Relaxed point defects in Ti3Ga2N (P4132)

Each is one defect in a periodic cell, named by the atoms that it adds and removes. Nearby atoms may have rearranged, and its site needn't be the most stable one. Unless it was free, the lattice is the bulk crystal's, which may come from another functional.

One interstitial N atom (Ga32N17Ti48), relaxed in r2SCAN with the lattice free:
97
Lattice="-6.8589 -6.8612 -6.8393 -6.848 -6.8618 6.829 -6.8583 6.8715 6.8283" pbc="T T T"
Ti -8.284 -7.137 -4.308
Ti -5.884 -5.599 -3.71
N -6.38 -3.853 -3.285
Ti -9.469 -4.893 -3.174
N -7.733 -6.059 -2.585
Ti -4.804 -3.112 -2.541
Ti -7.141 -4.326 -1.5
Ga -11.509 -5.632 -1.253
N -12.843 -9.458 -0.854
Ti -8.85 -6.596 -0.867
N -5.99 -2.531 -0.88
Ga -9.79 -3.932 -0.516
Ti -11.15 -8.312 -0.292
Ti -11.128 -1.446 -0.314
Ti -4.27 -1.42 -0.279
Ti -7.708 -1.999 0.227
Ga -13.228 -6.355 0.444
Ga -13.223 0.497 0.477
N -9.419 -7.719 0.827
Ti -12.264 -3.702 0.828
Ti -5.41 -3.709 0.8
N -9.411 -0.867 0.832
N -2.57 -0.864 0.838
Ti -12.284 -10.558 0.928
Ga -8.072 -4.66 1.193
Ti -10.554 -6.004 1.411
Ti -10.543 0.832 1.394
Ti -3.708 0.851 1.414
Ti -9.998 -9.402 1.975
Ti -9.987 -2.588 1.951
Ti -3.154 -2.582 1.963
Ga -12.463 -8.021 2.153
Ga -12.471 -1.28 2.154
Ga -5.623 -1.231 2.173
Ti -15.159 -7.079 2.522
Ti -8.28 -7.138 2.543
N -11.128 -4.291 2.536
N -4.288 -4.281 2.535
Ti -8.28 -0.274 2.547
Ga -14.442 -9.543 2.765
Ga -7.324 -2.95 2.905
Ga -14.201 -2.943 2.908
Ti -12.844 -5.404 3.113
Ti -5.992 -5.42 3.125
Ti -6.003 1.441 3.121
Ti -16.29 -4.851 3.663
Ti -9.409 -4.87 3.662
Ti -9.414 1.983 3.671
Ga -10.75 -7.335 3.887
Ga -10.736 -0.52 3.884
Ga -3.917 -0.5 3.89
N -14.578 -5.976 4.242
Ti -11.712 -3.158 4.244
Ti -4.87 3.709 4.249
N -7.699 -6 4.254
Ti -4.86 -3.156 4.256
N -7.699 0.856 4.254
Ga -15.961 -9.022 4.647
Ga -15.918 -2.202 4.612
Ga -9.034 -2.206 4.605
Ti -13.433 -7.632 4.85
Ti -13.438 -0.872 4.836
Ti -6.567 -0.864 4.829
Ti -13.985 -4.276 5.37
Ti -7.116 -4.293 5.396
Ti -7.119 2.579 5.382
Ga -18.365 -5.62 5.592
Ga -11.51 -5.626 5.584
Ga -11.477 1.202 5.613
Ti -15.703 -6.566 5.969
Ti -8.832 -6.581 5.96
N -12.854 -2.571 5.955
Ti -8.829 0.272 5.96
N -5.991 4.296 5.957
Ga -16.653 -3.904 6.322
Ga -9.813 -3.91 6.298
Ga -9.778 2.95 6.329
Ti -11.15 -1.439 6.538
Ti -14.575 -1.989 7.081
Ti -7.712 -1.989 7.071
Ti -7.705 4.874 7.088
Ga -13.213 -6.367 7.302
Ga -13.227 0.483 7.299
N -9.445 -0.835 7.645
Ti -12.27 -3.703 7.659
Ga -14.917 -4.659 8.014
Ga -8.131 -4.672 7.988
Ga -8.077 2.22 8.033
Ti -10.563 0.876 8.242
Ti -10.038 -2.567 8.779
Ga -12.488 -1.223 9.006
N -17.819 -4.315 9.317
N -11.143 -4.291 9.368
Ga -14.189 -2.946 9.735
Ga -10.778 -0.458 10.702
Ga -15.872 -2.183 11.447
Ti -13.424 -0.844 11.665
